Relaxed crystal structures

ZnCoFe4O8 (F-43m), relaxed in HSE06:
{"group": "F-43m", "cell": {"a": 8.438}, "sites": [["Zn", "4a", 0, 0, 0], ["Co", "4c", 0.25, 0.25, 0.25], ["Fe", "16e", 0.6248, 0.6248, 0.6248], ["O", "16e", 0.385, 0.385, 0.385], ["O", "16e", 0.8647, 0.8647, 0.8647]]}

ZnCoFe4O8 (R3m), relaxed in HSE06:
{"group": "R3m", "cell": {"a": 5.955, "c": 14.524}, "sites": [["Zn", "3a", 0, 0, 0.125], ["Fe", "3a", 0, 0, 0.8808], ["Co", "3a", 0, 0, 0.5025], ["Fe", "9b", 0.4978, 0.5022, 0.0037], ["O", "3a", 0, 0, 0.2614], ["O", "3a", 0, 0, 0.7479], ["O", "9b", 0.1782, 0.8218, 0.0792], ["O", "9b", 0.8272, 0.1728, 0.9248]]}
